Relaxed structures from a DFT study of one Pt atom on free-standing graphene with a Stone-Wales defect

They can include metastable forms and reference structures, such as a clean host or a free molecule. Learned potentials proposed many of the starting structures, and made any amorphous part.

A slab (C72Pt), relaxed in r2SCAN+rVV10:
73
Lattice="14.7285 0 0 -7.3642 12.7552 0 0 0 14" pbc="T T F"
C 3.12 3.966 5.494
C 1.873 4.687 5.494
C 3.157 2.565 5.571
C 0.64 4.018 5.571
C 4.342 4.626 5.637
C 1.833 6.075 5.637
C 1.939 1.934 5.681
C 0.703 2.648 5.681
C 4.329 1.802 5.784
C 5.574 2.48 5.834
C 5.569 3.891 5.775
C -0.606 4.652 5.784
C 4.301 6.021 5.773
C -0.642 6.069 5.834
C 3.061 6.737 5.773
C 0.583 6.769 5.776
C 6.797 4.573 5.945
C 0.559 8.174 5.946
C 4.235 0.399 6.013
C 6.792 1.763 6.018
C -1.774 3.868 6.013
C 6.769 5.981 6.046
C 5.518 6.676 6.006
C -1.872 6.765 6.018
C 3.02 8.118 6.007
C 1.793 8.853 6.046
C 6.744 0.353 6.11
C 1.788 0.624 6.089
C -0.356 1.862 6.089
C 8.041 2.444 6.099
C 8.029 3.86 6.065
C 11.709 4.578 6.112
C -3.068 6.019 6.11
C -1.906 8.187 6.1
C -0.674 8.885 6.066
C -1.892 12.431 6.112
C 9.279 1.729 6.237
C 13.04 2.424 6.177
C 10.503 3.843 6.187
C 9.26 4.557 6.153
C 9.226 5.98 6.196
C 7.988 6.675 6.21
C 10.425 6.73 6.215
C 5.469 8.046 6.241
C 4.231 8.761 6.242
C -3.144 8.902 6.237
C -0.686 10.299 6.153
C 1.785 10.257 6.21
C -1.926 11.019 6.187
C 0.563 10.981 6.196
C 0.614 12.394 6.215
C -4.423 12.507 6.177
C 9.249 0.318 6.291
C 10.545 2.41 6.265
C -4.352 8.17 6.292
C -3.187 10.339 6.265
C 11.803 1.691 6.356
C 7.95 8.082 6.375
C 6.688 8.701 6.448
C 9.129 8.876 6.421
C 4.189 10.144 6.448
C 3.022 10.928 6.375
C -4.439 11.069 6.356
C 3.12 12.345 6.421
C 11.784 0.249 6.522
C 0.352 0.613 6.463
C -5.679 10.332 6.522
C 6.626 10.056 6.664
C 5.393 10.767 6.664
C 7.723 10.887 6.719
C 5.565 12.133 6.719
C 7.053 12.219 6.854
Pt 0.27 0.471 8.506

A slab (C72Pt), relaxed in r2SCAN+rVV10:
73
Lattice="14.7285 0 0 -7.3642 12.7552 0 0 0 14" pbc="T T F"
C 3.151 2.574 5.446
C 3.121 3.981 5.426
C 1.882 4.701 5.428
C 1.935 1.941 5.473
C 0.708 2.652 5.487
C 0.649 4.026 5.452
C 4.341 4.637 5.6
C 1.843 6.086 5.608
C 4.327 1.805 5.654
C 5.568 2.483 5.732
C 5.566 3.899 5.711
C -0.598 4.657 5.661
C -0.633 6.073 5.745
C 0.595 6.778 5.729
C 1.755 0.597 5.813
C -0.356 1.832 5.843
C -1.768 3.863 5.85
C 4.305 6.027 5.772
C 3.067 6.747 5.778
C 4.231 0.399 5.85
C 6.788 1.767 5.906
C 6.792 4.578 5.881
C -1.864 6.767 5.914
C 0.574 8.18 5.912
C 6.741 0.359 5.995
C 13.049 2.412 5.973
C 8.037 2.451 5.982
C 10.503 3.847 6.034
C 8.028 3.864 5.962
C 9.261 4.562 6.031
C 11.715 4.578 5.965
C -3.061 6.017 5.985
C 6.767 5.984 6.011
C 5.52 6.68 6.012
C 3.03 8.126 6.028
C -1.897 8.192 6.001
C -0.666 8.891 5.996
C 1.804 8.858 6.046
C -1.894 12.434 5.979
C -4.431 12.496 5.964
C 0.345 0.554 6.09
C 9.277 1.736 6.106
C 10.539 2.417 6.103
C 9.229 5.985 6.091
C 7.991 6.68 6.147
C 10.429 6.732 6.097
C -3.138 8.907 6.115
C -3.179 10.34 6.123
C -0.677 10.306 6.067
C -1.92 11.023 6.062
C 0.571 10.991 6.13
C 0.613 12.401 6.121
C 9.245 0.327 6.191
C 11.797 1.689 6.183
C -4.348 8.171 6.172
C 1.799 10.269 6.195
C -4.436 11.074 6.177
C 5.475 8.05 6.272
C 7.955 8.087 6.316
C 4.242 8.768 6.282
C 9.136 8.876 6.311
C 11.763 0.279 6.421
C 6.696 8.708 6.447
C -5.675 10.336 6.375
C 3.029 10.939 6.377
C 3.117 12.363 6.358
C 4.208 10.156 6.501
C 7.748 10.9 6.598
C 6.638 10.068 6.659
C 5.41 10.769 6.747
C 7.107 12.25 6.705
C 5.583 12.181 6.788
Pt 6.395 12.735 8.574

A slab (C72Pt), relaxed in r2SCAN+rVV10:
73
Lattice="14.7285 0 0 -7.3642 12.7552 0 0 0 14" pbc="T T F"
C 6.703 8.718 5.63
C 6.645 10.091 5.59
C 4.194 10.162 5.626
C 5.412 10.798 5.584
C 5.47 8.046 5.69
C 4.228 8.759 5.689
C 7.959 8.095 5.823
C 3.023 10.934 5.817
C 5.515 6.672 5.93
C 7.995 6.683 5.947
C 3.016 8.112 5.932
C 1.782 10.261 5.945
C 7.724 10.926 5.855
C 5.591 12.149 5.854
C 6.768 5.981 6.003
C 1.791 8.85 6.006
C 9.132 8.889 5.965
C -5.681 10.347 6.028
C 7.053 12.217 6.048
C 3.122 12.343 5.97
C 11.792 0.221 6.057
C 9.249 0.318 6.114
C 9.229 5.989 6.09
C -4.352 8.178 6.113
C 0.566 10.986 6.09
C 0.617 12.399 6.148
C 9.272 1.734 6.207
C 8.036 2.453 6.247
C 8.03 3.868 6.203
C 6.794 4.583 6.188
C 9.262 4.566 6.175
C 4.3 6.02 6.177
C 3.06 6.734 6.18
C 10.428 6.738 6.155
C 0.566 8.176 6.202
C -3.144 8.911 6.202
C -0.671 8.892 6.216
C -3.186 10.345 6.236
C -0.683 10.307 6.179
C -4.446 11.071 6.248
C 6.744 0.359 6.284
C 6.79 1.769 6.324
C 10.517 2.423 6.287
C 10.5 3.848 6.273
C -3.066 6.025 6.303
C -1.903 8.196 6.265
C -1.924 11.024 6.258
C -1.891 12.436 6.339
C 11.783 1.655 6.403
C 5.568 3.905 6.369
C 4.344 4.643 6.433
C 11.716 4.586 6.371
C 1.847 6.084 6.445
C -1.867 6.772 6.354
C 0.596 6.777 6.391
C 4.24 0.405 6.494
C 0.312 0.534 6.529
C 5.576 2.495 6.45
C -0.63 6.082 6.485
C -4.429 12.503 6.469
C 4.341 1.82 6.602
C 13.04 2.412 6.645
C -1.774 3.898 6.569
C 1.782 0.603 6.67
C -0.337 1.823 6.723
C 3.138 3.997 6.699
C -0.594 4.674 6.651
C 1.893 4.713 6.708
C 3.179 2.599 6.794
C 0.669 4.046 6.826
C 1.968 1.957 6.888
C 0.736 2.671 6.91
Pt 12.19 1.762 8.416

A slab (C72Pt), relaxed in r2SCAN+rVV10:
73
Lattice="14.7285 0 0 -7.3642 12.7552 0 0 0 14" pbc="T T F"
C 5.475 8.038 5.528
C 6.706 8.708 5.501
C 4.232 8.756 5.527
C 6.65 10.085 5.487
C 4.198 10.159 5.498
C 5.418 10.8 5.493
C 5.517 6.658 5.736
C 3.015 8.101 5.734
C 7.958 8.082 5.693
C 3.025 10.929 5.683
C 6.767 5.968 5.826
C 7.994 6.669 5.803
C 1.791 8.837 5.822
C 9.131 8.874 5.849
C 1.784 10.251 5.791
C 7.726 10.908 5.759
C 5.599 12.145 5.779
C 3.121 12.34 5.835
C 11.786 0.243 5.928
C 4.296 6.001 5.944
C 3.056 6.714 5.943
C -5.683 10.33 5.925
C 0.565 10.972 5.94
C 9.248 0.306 5.969
C 8.027 3.852 6.04
C 9.262 4.55 6.038
C 6.793 4.565 6.001
C 9.226 5.976 5.957
C 10.422 6.724 6.025
C -4.355 8.164 5.987
C 0.564 8.157 6.005
C -0.673 8.874 6.044
C -0.685 10.291 6.025
C 7.051 12.203 5.979
C 0.612 12.382 6.002
C 6.743 0.341 6.131
C 9.275 1.717 6.051
C 8.036 2.437 6.086
C 10.533 2.398 6.118
C 10.497 3.836 6.144
C -1.904 8.178 6.104
C -3.146 8.895 6.066
C -3.187 10.328 6.109
C -1.923 11.008 6.119
C -4.445 11.054 6.139
C 11.774 1.66 6.172
C 6.79 1.753 6.158
C 5.565 3.888 6.161
C 4.341 4.625 6.197
C 11.705 4.574 6.237
C -3.071 6.012 6.162
C 1.843 6.059 6.196
C -1.87 6.754 6.186
C 0.592 6.755 6.169
C -1.892 12.42 6.196
C 5.572 2.478 6.262
C -0.632 6.057 6.286
C 4.239 0.388 6.354
C 4.337 1.806 6.427
C -1.784 3.882 6.423
C -4.427 12.486 6.36
C 0.332 0.489 6.493
C 12.996 2.397 6.537
C 3.132 3.98 6.468
C -0.601 4.649 6.467
C 1.892 4.691 6.468
C 1.782 0.583 6.587
C 3.176 2.587 6.61
C 0.669 4.02 6.644
C -0.363 1.781 6.788
C 1.965 1.954 6.774
C 0.748 2.668 6.846
Pt 13.32 1.878 8.513

A slab (C72Pt), relaxed in r2SCAN+rVV10:
73
Lattice="14.7285 0 0 -7.3642 12.7552 0 0 0 14" pbc="T T F"
C 5.477 8.061 5.43
C 6.71 8.739 5.445
C 4.233 8.775 5.432
C 6.65 10.108 5.469
C 4.201 10.179 5.452
C 5.421 10.815 5.483
C 5.519 6.677 5.606
C 3.015 8.115 5.615
C 6.77 5.985 5.716
C 7.997 6.691 5.734
C 7.964 8.104 5.654
C 1.792 8.851 5.735
C 1.788 10.266 5.747
C 3.031 10.944 5.661
C 4.296 6.013 5.782
C 3.055 6.725 5.788
C 9.134 8.891 5.849
C 7.724 10.936 5.807
C 5.6 12.147 5.838
C 3.134 12.354 5.848
C 6.795 4.584 5.886
C 9.228 5.993 5.907
C 0.567 8.168 5.919
C 0.571 10.985 5.915
C 11.799 0.248 5.97
C 9.257 0.321 5.964
C 9.284 1.736 6.033
C 8.043 2.453 6.032
C 5.565 3.902 6.017
C 8.032 3.87 5.964
C 4.339 4.634 6.022
C 9.26 4.569 5.984
C 1.842 6.068 6.039
C 10.424 6.738 5.996
C -4.352 8.178 5.979
C -0.669 8.886 5.999
C -5.674 10.344 5.961
C -0.679 10.302 6.003
C 0.622 12.397 5.985
C 6.748 0.357 6.096
C 6.795 1.77 6.092
C 10.54 2.419 6.102
C 10.499 3.852 6.106
C -3.07 6.023 6.123
C -1.869 6.765 6.134
C 0.594 6.764 6.055
C -1.899 8.188 6.07
C -3.142 8.906 6.062
C -3.181 10.338 6.122
C -1.919 11.018 6.114
C 7.057 12.18 6.084
C 11.8 1.693 6.181
C 5.574 2.495 6.151
C 11.703 4.584 6.192
C -0.629 6.062 6.202
C -4.445 11.059 6.174
C -1.887 12.435 6.171
C 4.245 0.405 6.31
C 4.338 1.822 6.319
C 3.13 3.989 6.281
C 1.892 4.697 6.293
C 13.004 2.428 6.421
C -1.784 3.874 6.36
C -0.595 4.662 6.383
C -4.425 12.502 6.373
C 3.17 2.602 6.453
C 0.673 4.033 6.508
C 1.798 0.595 6.595
C 0.309 0.474 6.699
C 1.964 1.972 6.661
C 0.742 2.684 6.75
C -0.394 1.828 6.786
Pt -0.465 0.845 8.57

A slab (C72Pt), relaxed in r2SCAN+rVV10:
73
Lattice="14.7285 0 0 -7.3642 12.7552 0 0 0 14" pbc="T T F"
C 6.103 11.549 5.691
C 7.554 11.701 6.055
C 0.76 0.165 6.328
C 5.581 10.717 6.765
C 7.935 10.627 6.938
C 1.863 0.522 7.1
Pt 13.545 0.063 7.291
C 6.747 9.997 7.258
C 4.286 10.237 7.253
C -4.314 12.458 7.288
C -5.538 10.208 7.366
C -4.33 11.011 7.356
C 3.114 11.025 7.48
C 4.268 0.391 7.583
C 4.273 8.853 7.627
C -3.103 10.321 7.626
C 1.8 1.846 7.653
C -0.618 10.327 7.746
C 1.867 10.326 7.66
C -1.858 11.027 7.663
C 0.623 11.032 7.715
C -1.857 12.441 7.667
C 3.128 12.479 7.664
C 6.741 0.391 7.791
C 9.226 0.402 7.825
C 11.672 0.497 7.822
C 4.258 1.801 7.784
C 5.474 8.101 7.841
C 3.046 8.176 7.827
C 6.721 8.74 7.779
C 1.835 8.905 7.772
C 9.187 8.854 7.828
C 0.622 12.449 7.759
C 6.722 1.801 7.939
C -0.711 1.883 7.926
C 0.544 2.531 7.879
C 3.021 2.512 7.87
C 0.599 8.207 7.904
C -3.097 8.911 7.863
C -0.628 8.913 7.863
C 9.182 1.807 8.041
C 5.483 2.499 7.959
C 0.591 6.795 8.047
C 3.038 6.762 8.011
C 7.968 8.122 7.982
C -4.315 8.187 8.001
C -1.863 8.214 7.973
C 11.603 1.87 8.097
C 7.944 2.504 8.085
C 0.569 3.945 8.08
C 3.022 3.923 8.053
C 5.481 3.908 8.109
C 1.802 4.646 8.081
C 4.248 4.617 8.108
C 4.247 6.029 8.084
C 1.808 6.066 8.067
C 5.475 6.722 8.074
C -1.866 6.804 8.147
C 10.383 2.544 8.179
C 12.839 2.599 8.154
C 7.942 3.917 8.218
C 6.709 4.615 8.206
C -0.641 4.679 8.2
C 6.713 6.031 8.198
C -3.097 6.093 8.249
C -0.636 6.097 8.157
C 7.952 6.734 8.195
C 10.404 6.784 8.209
C -1.877 3.993 8.265
C 10.395 3.956 8.293
C 9.168 4.642 8.291
C 11.62 4.683 8.309
C 9.181 6.053 8.268

A slab (C72Pt), relaxed in r2SCAN+rVV10:
73
Lattice="14.7285 0 0 -7.3642 12.7552 0 0 0 14" pbc="T T F"
C 6.162 11.619 5.76
C 7.619 11.604 5.929
C 0.713 0.162 6.001
Pt 13.426 0.728 6.094
C 5.623 10.626 6.645
C 1.836 0.523 6.798
C 7.973 10.558 6.765
C 11.608 0.599 7.077
C 6.756 9.919 7.089
C 4.329 10.225 7.103
C -4.359 12.442 7.105
C 3.113 11.03 7.173
C 3.103 12.499 7.213
C 1.812 1.868 7.299
C -5.527 10.171 7.289
C -4.343 10.994 7.252
C 4.239 0.384 7.391
C -0.702 2.011 7.394
C 1.878 10.336 7.427
C 9.215 0.405 7.53
C 0.57 2.573 7.52
C -3.107 10.317 7.531
C -1.864 11.023 7.516
C 0.623 11.034 7.492
C -1.878 12.437 7.489
C 0.61 12.447 7.531
C 6.723 0.388 7.596
C 4.248 1.798 7.578
C 11.57 1.894 7.602
C 3.019 2.522 7.621
C 1.845 8.915 7.625
C 4.291 8.861 7.578
C -0.619 10.328 7.582
C 12.823 2.633 7.7
C 3.055 8.187 7.738
C 6.731 8.717 7.737
C -0.625 8.919 7.734
C 6.709 1.795 7.763
C 9.171 1.808 7.788
C 5.473 2.492 7.795
C 5.479 8.105 7.841
C 0.61 8.219 7.775
C 9.193 8.84 7.802
C -3.095 8.913 7.797
C 7.936 2.499 7.913
C 10.372 2.548 7.901
C 3.021 3.923 7.871
C 0.578 3.963 7.851
C 1.808 4.656 7.912
C 1.814 6.077 7.942
C 0.598 6.806 7.923
C 3.042 6.772 7.926
C -1.857 8.22 7.88
C 5.475 3.899 7.994
C -1.882 4.01 7.974
C 4.246 4.613 7.996
C -0.64 4.686 7.984
C 4.248 6.027 8.028
C -0.632 6.106 8.017
C -1.861 6.807 8.041
C 7.971 8.106 7.974
C -4.31 8.183 7.975
C 7.938 3.903 8.113
C 10.391 3.948 8.117
C 6.703 4.602 8.136
C 11.619 4.683 8.119
C 5.475 6.715 8.071
C 9.168 4.628 8.202
C 6.708 6.018 8.184
C 9.184 6.042 8.24
C -3.092 6.09 8.152
C 7.953 6.724 8.196
C 10.407 6.778 8.173

A slab (C72Pt), relaxed in r2SCAN+rVV10:
73
Lattice="14.7285 0 0 -7.3642 12.7552 0 0 0 14" pbc="T T F"
Pt 12.374 0.258 5.486
C 6.642 10.065 7.24
C 5.415 10.762 7.168
C 5.627 12.168 7.213
C 6.699 8.702 7.414
C 4.205 10.156 7.38
C 7.739 10.911 7.414
C 11.774 0.292 7.466
C 7.096 12.214 7.501
C 5.471 8.044 7.566
C 7.957 8.087 7.592
C 4.237 8.763 7.566
C -5.674 10.337 7.642
C 3.026 10.942 7.553
C 3.098 12.351 7.587
C 9.136 8.881 7.656
C 1.791 10.266 7.737
C 9.244 0.323 7.772
C 11.802 1.72 7.827
C 5.518 6.676 7.839
C 7.993 6.682 7.761
C 3.027 8.122 7.84
C -4.349 8.175 7.813
C 0.568 10.989 7.831
C 0.61 12.4 7.849
C 9.279 1.738 7.864
C 10.542 2.426 7.886
C 9.261 4.568 7.927
C 6.768 5.984 7.869
C 9.229 5.99 7.857
C 10.429 6.736 7.879
C -3.141 8.908 7.889
C 1.799 8.857 7.861
C -3.185 10.343 7.896
C -0.682 10.306 7.911
C -1.924 11.024 7.942
C -4.442 11.069 7.86
C 6.741 0.359 7.985
C 0.31 0.539 8.011
C 8.044 2.451 7.975
C 8.031 3.869 7.978
C 10.503 3.856 7.955
C 6.796 4.581 8.025
C 11.712 4.584 8.037
C -3.064 6.025 8.007
C -1.901 8.194 7.988
C 0.571 8.18 8.022
C -0.669 8.892 7.974
C -1.895 12.436 8.02
C 6.791 1.768 8.056
C 13.036 2.418 8.068
C 4.305 6.026 8.093
C 3.067 6.744 8.094
C -1.867 6.771 8.073
C -4.434 12.503 8.072
C 4.233 0.402 8.155
C 1.769 0.602 8.234
C -0.366 1.825 8.213
C 5.575 2.489 8.215
C -1.773 3.873 8.167
C 5.568 3.902 8.2
C -0.633 6.076 8.225
C 0.595 6.777 8.203
C 4.332 1.813 8.318
C 4.346 4.639 8.296
C -0.6 4.661 8.327
C 1.845 6.085 8.297
C 1.943 1.944 8.514
C 3.163 2.584 8.511
C 0.708 2.653 8.507
C 0.653 4.029 8.513
C 3.129 3.985 8.496
C 1.885 4.702 8.496

A slab (C72Pt), relaxed in r2SCAN+rVV10:
73
Lattice="14.7285 0 0 -7.3642 12.7552 0 0 0 14" pbc="T T F"
Pt 14.242 0.838 5.432
C -0.41 1.824 7.215
C 0.726 2.681 7.248
C 0.292 0.47 7.302
C 1.947 1.968 7.334
C 1.781 0.591 7.403
C 3.154 2.598 7.54
C 0.657 4.029 7.488
C 12.988 2.424 7.58
C -1.8 3.871 7.642
C -0.611 4.658 7.617
C -4.442 12.498 7.626
C 4.229 0.401 7.685
C 4.322 1.818 7.674
C 3.114 3.986 7.71
C 1.876 4.694 7.7
C 11.783 1.689 7.819
C 5.558 2.491 7.841
C 11.687 4.581 7.811
C -0.645 6.059 7.798
C -4.461 11.056 7.828
C -1.903 12.431 7.824
C 6.732 0.353 7.897
C 6.779 1.766 7.901
C 10.524 2.416 7.897
C 10.483 3.849 7.895
C -3.086 6.02 7.882
C -1.885 6.761 7.869
C 0.578 6.76 7.942
C -1.916 8.184 7.932
C -3.158 8.903 7.941
C -3.197 10.334 7.879
C -1.935 11.015 7.884
C 7.041 12.176 7.918
C 11.783 0.244 8.029
C 9.241 0.317 8.031
C 9.268 1.732 7.963
C 8.027 2.45 7.963
C 5.549 3.899 7.974
C 8.016 3.866 8.033
C 4.324 4.631 7.969
C 9.244 4.566 8.017
C 1.826 6.065 7.954
C 10.408 6.734 8.009
C -4.368 8.174 8.026
C -0.685 8.882 8
C -5.69 10.341 8.042
C -0.695 10.299 7.995
C 0.606 12.394 8.01
C 6.779 4.58 8.11
C 9.212 5.989 8.096
C 0.551 8.164 8.078
C 0.555 10.982 8.08
C 3.118 12.351 8.149
C 4.281 6.01 8.21
C 3.039 6.722 8.204
C 9.118 8.888 8.155
C 1.772 10.263 8.248
C 7.708 10.932 8.195
C 5.583 12.143 8.163
C 6.754 5.981 8.282
C 7.981 6.687 8.267
C 7.948 8.101 8.349
C 1.776 8.847 8.26
C 3.015 10.941 8.335
C 5.503 6.673 8.39
C 2.999 8.112 8.379
C 6.634 10.104 8.532
C 4.185 10.175 8.545
C 5.404 10.811 8.517
C 5.46 8.057 8.568
C 6.694 8.735 8.555
C 4.217 8.771 8.565

A slab (C72Pt), relaxed in r2SCAN+rVV10:
73
Lattice="14.7285 0 0 -7.3642 12.7552 0 0 0 14" pbc="T T F"
Pt 7.052 12.268 5.503
C 0.279 0.539 7.141
C 1.768 0.626 7.266
C -0.39 1.872 7.263
C 1.94 1.993 7.301
C 0.707 2.705 7.3
C 13.012 2.429 7.463
C 3.145 2.619 7.508
C 0.646 4.062 7.506
C 6.982 12.148 7.548
C -4.452 12.512 7.468
C 4.213 0.416 7.562
C 11.773 1.692 7.638
C 4.312 1.834 7.592
C -1.796 3.885 7.558
C -0.617 4.68 7.59
C -4.47 11.071 7.644
C 10.521 2.423 7.726
C 3.103 4.003 7.705
C 11.686 4.591 7.694
C 1.866 4.718 7.705
C -3.212 10.352 7.732
C -1.916 12.444 7.698
C 11.756 0.255 7.825
C 6.719 0.368 7.773
C 9.259 1.742 7.804
C 6.77 1.78 7.784
C 5.549 2.506 7.758
C 8.019 2.462 7.83
C 10.478 3.859 7.752
C -3.091 6.032 7.773
C -0.654 6.087 7.757
C -1.893 6.782 7.786
C -1.927 8.204 7.835
C -3.17 8.919 7.809
C -5.707 10.338 7.83
C -1.947 11.033 7.756
C 9.225 0.331 7.883
C 5.541 3.91 7.915
C 8.008 3.877 7.916
C 4.314 4.646 7.945
C 9.24 4.574 7.889
C 1.817 6.088 7.945
C 10.402 6.743 7.885
C 0.566 6.782 7.916
C -4.376 8.184 7.888
C -0.696 8.902 7.919
C -0.708 10.318 7.892
C 7.69 10.901 7.925
C 5.546 12.138 7.923
C 0.589 12.409 7.883
C 6.774 4.589 8.027
C 9.205 5.996 7.975
C 0.537 8.189 8.029
C 9.108 8.893 7.993
C 0.541 10.999 7.975
C 3.098 12.363 7.988
C 4.273 6.026 8.185
C 6.75 5.992 8.204
C 3.033 6.742 8.185
C 7.976 6.693 8.159
C 7.94 8.11 8.219
C 1.765 8.87 8.205
C 1.759 10.282 8.158
C 3.004 10.959 8.215
C 5.5 6.687 8.338
C 2.992 8.135 8.338
C 6.631 10.115 8.335
C 5.395 10.828 8.333
C 6.693 8.743 8.434
C 4.175 10.196 8.432
C 5.46 8.074 8.497
C 4.212 8.794 8.497
